Relaxed point defects in Y5Pd2Cd (I4/mcm)

Each is one defect in a periodic cell, named by the atoms that it adds and removes. Nearby atoms may have rearranged, and its site needn't be the most stable one. Unless it was free, the lattice is the bulk crystal's, which may come from another functional.

One interstitial H atom (Cd2HPd4Y10), relaxed in r2SCAN with the lattice free:
17
Lattice="-7.8858 0 0 -7.8857 -7.8858 0 19.7144 19.7144 6.6876" pbc="T T T"
Pd -6.828 -5.008 0.029
Y -11.832 -3.947 0.006
Pd -8.95 -2.886 0.029
Y -7.889 -0.004 0.006
Y -2.713 -1.237 1.843
Y -5.178 1.228 1.843
Y -1.261 2.681 1.935
Y 1.255 5.197 1.935
Cd -3.946 3.939 3.35
H -0.003 3.939 3.35
Cd -0.003 7.882 3.35
Y 9.141 10.567 4.764
Y 6.625 13.082 4.764
Y 2.707 6.649 4.857
Y 5.172 9.114 4.857
Pd 8.944 12.886 6.671
Pd 14.707 18.649 6.671
